Relaxed structures: P63mc CdS(10-10) on I4/mmm Ba2ZnN2(101)

2 cells of CdS(10-10) on 2 of Ba2ZnN2(101), with [1-210] along [010]; the film is strained by +0.3% and −0.1% in the plane and +0.1% along its normal. The learned potential PET-MAD placed the film on the substrate, for up to three pairs of terminations. DFT then relaxed up to 6 Å on each side of the interface, with the rest of the substrate held and the rest of the film rigid, and the same atoms of each slab alone.

The interface (24 Ba, 24 Cd, 24 N, 24 S and 12 Zn atoms), relaxed in r2SCAN+rVV10:
108
Lattice="4.1458 0 0 0 13.5633 0 0 0 57.6" pbc="T T F"
Ba 0.001 2.487 7.148
Ba 2.074 9.268 7.148
N 0.001 4.718 8.309
Zn 0 6.517 8.33
N 2.074 11.499 8.309
Zn 2.073 13.299 8.33
N 2.072 1.563 8.614
N 4.145 8.344 8.614
Ba 2.073 3.998 9.835
Ba 0 10.78 9.835
Ba 4.145 0.941 10.982
Ba 2.072 7.723 10.982
N 4.141 3.298 11.913
N 2.068 10.08 11.913
Zn 0 5.069 12.358
Zn 2.073 11.851 12.358
N 2.073 0.024 12.915
N 0 6.806 12.915
Ba 2.073 2.525 13.718
Ba 0 9.307 13.718
Ba 2.073 6.345 14.945
Ba 0 13.127 14.945
N 0 2.065 15.748
N 2.073 8.846 15.748
Zn 0 3.802 16.305
Zn 2.073 10.583 16.305
N 0 5.539 16.863
N 2.073 12.32 16.863
Ba 2.073 1.258 17.666
Ba 0 8.04 17.666
Ba 2.073 5.078 18.892
Ba 0 11.86 18.892
N 0 0.797 19.695
N 2.073 7.579 19.695
Zn 0 2.534 20.253
Zn 2.073 9.316 20.253
N 0 4.271 20.81
N 2.073 11.053 20.81
Ba 0 6.773 21.613
Ba 2.073 13.554 21.613
Ba 2.073 3.811 22.839
Ba 0 10.592 22.839
N 2.073 6.312 23.642
N 0 13.094 23.642
Zn 0 1.267 24.2
Zn 2.073 8.049 24.2
N 0.057 2.987 24.772
N 2.017 9.769 24.773
Ba 4.105 5.505 25.544
Ba 2.113 12.287 25.545
Ba 2.081 2.53 26.799
Ba 4.138 9.311 26.799
N 1.892 5.074 27.555
N 0.183 11.857 27.557
Zn 0.22 0.013 28.188
Zn 1.857 6.793 28.184
N 0.303 1.78 28.678
N 1.776 8.56 28.675
Ba 3.737 4.24 29.377
Ba 2.485 11.021 29.375
Cd 0.947 1.445 30.797
Cd 1.153 8.22 30.799
S 1.229 5.762 31.414
S 0.869 12.551 31.416
S 3.022 2.461 32.168
S 3.223 9.244 32.165
Cd 3.291 4.992 32.688
Cd 2.952 11.776 32.686
Cd 3.123 1.771 34.63
Cd 3.129 8.555 34.629
S 3.131 6.006 34.924
S 3.118 12.786 34.924
S 1.052 2.501 35.958
Cd 1.052 5.061 35.959
S 1.052 9.282 35.958
Cd 1.052 11.843 35.959
Cd 1.052 1.671 38.353
S 1.052 5.89 38.355
Cd 1.052 8.452 38.353
S 1.052 12.672 38.355
S 3.125 2.501 39.554
Cd 3.124 5.061 39.555
S 3.125 9.282 39.554
Cd 3.124 11.843 39.555
Cd 3.125 1.671 41.949
Cd 3.125 8.452 41.949
S 3.125 5.89 41.951
S 3.125 12.672 41.951
S 1.052 2.501 43.149
S 1.052 9.282 43.149
Cd 1.052 5.061 43.151
Cd 1.052 11.843 43.151
Cd 1.052 1.671 45.544
S 1.052 5.89 45.547
Cd 1.052 8.452 45.544
S 1.052 12.672 45.547
Cd 3.125 4.997 46.67
Cd 3.125 11.778 46.67
S 3.125 2.456 46.774
S 3.125 9.238 46.774
S 3.126 5.815 49.093
S 3.126 12.597 49.093
Cd 3.128 1.626 49.234
Cd 3.128 8.408 49.234
Cd 1.053 4.574 49.722
Cd 1.053 11.356 49.722
S 1.055 2.288 50.472
S 1.055 9.069 50.472

The strained slab of P63mc CdS(10-10) alone (24 Cd and 24 S atoms), relaxed in r2SCAN+rVV10:
48
Lattice="4.1458 0 0 0 13.5633 0 0 0 33.6" pbc="T T F"
S 1.055 5.703 7.079
S 1.055 12.485 7.08
Cd 1.058 1.208 7.831
Cd 1.058 7.989 7.831
Cd 3.128 5.033 8.315
Cd 3.128 11.814 8.315
S 3.13 2.441 8.463
S 3.13 9.222 8.463
S 3.128 5.854 10.783
S 3.128 12.636 10.783
Cd 3.128 1.612 10.882
Cd 3.128 8.393 10.882
S 1.055 2.506 12.007
Cd 1.054 5.066 12.008
S 1.055 9.287 12.007
Cd 1.054 11.848 12.008
Cd 1.056 1.675 14.402
S 1.055 5.895 14.404
Cd 1.056 8.457 14.402
S 1.055 12.677 14.404
S 3.128 2.506 15.602
Cd 3.127 5.066 15.604
S 3.128 9.287 15.602
Cd 3.127 11.848 15.604
Cd 3.128 1.675 17.998
S 3.128 5.895 18
Cd 3.128 8.457 17.998
S 3.128 12.677 18
S 1.055 2.506 19.198
Cd 1.054 5.066 19.2
S 1.055 9.287 19.198
Cd 1.054 11.848 19.2
Cd 1.056 1.675 21.593
S 1.055 5.895 21.596
Cd 1.056 8.457 21.593
S 1.055 12.677 21.596
Cd 3.128 5.002 22.719
Cd 3.128 11.783 22.719
S 3.128 2.461 22.823
S 3.128 9.242 22.823
S 3.129 5.82 25.142
S 3.129 12.602 25.142
Cd 3.131 1.631 25.283
Cd 3.131 8.413 25.283
Cd 1.056 4.579 25.771
Cd 1.056 11.361 25.771
S 1.058 2.293 26.521
S 1.058 9.075 26.521
